Relaxed structures from a DFT study of the aqueous cleavage of the Si-N bond of Si(OH)3-NHSiF3 (a cluster model of silicon nitride) by HF with H3O⁺; 3 further explicit waters, its parts already together

They can include metastable forms and fragments. Learned potentials proposed many of the starting structures.

The reactants' complex (4 F, 14 H, 1 N, 7 O and 2 Si atoms, charge +1, singlet), relaxed in B3LYP-D4 in a continuum of water:
28
pbc="F F F"
O -1.149 -0.406 -3.466
Si -0.848 -0.56 -1.875
O -1.873 -1.587 -1.106
O -1.06 0.818 -1.014
N 0.789 -1.101 -1.831
Si 1.763 -1.514 -0.538
F 3.052 -0.592 -0.369
F 0.941 -1.406 0.816
F 2.353 -2.988 -0.621
F 0.717 2.726 -1.238
O 0.896 1.122 2.586
O -1.492 0.841 1.571
O -2.289 -1.559 1.654
O 2.281 2.238 0.503
H -2.016 -0.101 -3.774
H -1.979 -2.484 -1.459
H -0.427 1.568 -1.165
H -1.346 0.895 0.573
H 1.406 2.508 -0.483
H 1.28 0.263 2.829
H 0.927 1.658 3.396
H 1.227 -1.184 -2.754
H -1.838 -0.127 1.724
H -2.231 -1.698 0.681
H -0.581 0.934 2.007
H -3.227 -1.663 1.879
H 2.916 1.566 0.202
H 1.807 1.831 1.273

The products' complex (4 F, 14 H, 1 N, 7 O and 2 Si atoms, charge +1, singlet), relaxed in B3LYP-D4 in a continuum of water:
28
pbc="F F F"
O 0.702 0.883 2.253
Si -0.63 -0.02 2.18
O -1.401 0.024 0.748
O -0.419 -1.612 2.47
N -1.669 2.414 -0.627
Si -0.556 2.465 -1.891
F 0.92 2.505 -1.31
F -0.707 1.175 -2.801
F -0.661 3.705 -2.881
F -1.585 0.585 3.323
O 1.602 -1.081 -1.728
O 2.491 0.602 0.273
O -0.766 -1.729 -1.133
O -0.652 -3.647 0.554
H 1.397 0.78 1.548
H -1.517 0.903 0.283
H 0.047 -1.898 3.272
H -2.659 2.359 -0.888
H -1.072 -1.028 -0.485
H 1.655 -0.584 -2.56
H -1.56 3.119 0.109
H 1.944 -0.47 -1.03
H 2.593 1.473 -0.145
H 3.38 0.363 0.583
H -0.697 -2.579 -0.557
H 0.203 -1.459 -1.407
H 0.149 -4.193 0.518
H -0.534 -3.055 1.33

An intermediate (4 F, 14 H, 1 N, 7 O and 2 Si atoms, charge +1, singlet), relaxed in B3LYP-D4 in a continuum of water:
28
pbc="F F F"
O 0.733 -0.832 -0.062
Si -0.133 -0.292 1.501
O -0.207 -1.9 1.892
O -1.375 0.325 0.544
N 1.243 0.712 1.861
Si 1.371 1.725 3.183
F 0.281 2.886 3.269
F 2.778 2.479 3.134
F 1.337 1.024 4.615
F -0.886 0.24 2.941
O -2.085 -0.614 -1.737
O -0.847 0.84 -3.393
O -0.515 -2.731 -1.498
O 1.35 1.106 -1.749
H 0.983 -0.116 -0.721
H -0.649 -2.092 2.732
H -2.094 0.753 1.033
H 2.057 0.675 1.246
H 1.389 1.953 -1.274
H -1.625 -0.005 -2.448
H 0.334 -1.591 -0.57
H -1.599 -1.492 -1.756
H -1.277 1.692 -3.567
H -1.85 -0.213 -0.824
H -0.063 -3.081 -2.283
H -0.846 -3.507 -1.014
H -0.025 1.05 -2.887
H 2.222 1.008 -2.165

An intermediate (4 F, 14 H, 1 N, 7 O and 2 Si atoms, charge +1, singlet), relaxed in B3LYP-D4 in a continuum of water:
28
pbc="F F F"
O 2.053 0.004 -0.625
Si 0.898 1.252 -0.445
O -0.392 0.12 -0.844
O 0.258 1.465 1.109
N 0.353 2.254 -1.766
Si -0.952 1.825 -2.718
F -0.821 0.507 -3.615
F -2.394 1.742 -2.03
F -1.155 2.982 -3.815
F 2.164 2.356 -0.099
O -2.654 -0.532 0.417
O 1.826 -2.354 0.124
O -1.087 -0.263 2.386
O 0.37 -2.492 2.278
H 2.975 0.283 -0.509
H -0.118 -0.718 -1.243
H 0.732 2.11 1.656
H 0.814 3.144 -1.95
H 1.903 -1.344 -0.203
H 0.934 -2.628 3.06
H -3.345 0.145 0.347
H -1.906 -0.224 -0.165
H 1.239 -2.412 0.956
H 1.405 -2.882 -0.579
H -0.498 0.451 1.924
H -1.84 -0.417 1.69
H -0.545 -1.108 2.409
H -0.218 -3.267 2.249

An intermediate (4 F, 14 H, 1 N, 7 O and 2 Si atoms, charge +1, singlet), relaxed in B3LYP-D4 in a continuum of water:
28
pbc="F F F"
O 1.067 1.548 0.238
Si -0.361 0.83 0.535
O 0.338 -0.718 1.132
O -1.29 0.184 -0.649
N -1.241 2.57 -0.075
Si -1.652 2.502 -1.768
F -1.824 4 -2.277
F -0.501 1.918 -2.678
F -3.048 1.822 -2.051
F -1.067 1.075 1.975
O 2.18 -1.814 -0.214
O 3.578 0.461 0.332
O -1.473 -2.438 -1.03
O -1.287 -2.665 1.784
H 1.937 1.094 0.35
H -0.291 -1.431 1.469
H -1.307 -0.797 -0.837
H -2.093 2.703 0.49
H 1.058 -1.192 0.555
H 1.967 -1.903 -1.157
H -0.64 3.374 0.149
H 2.843 -1.086 -0.155
H 4.172 0.915 -0.288
H 4.053 0.45 1.179
H -1.426 -2.725 -0.094
H -0.702 -2.843 -1.457
H -0.891 -3.4 2.28
H -2.099 -2.434 2.265
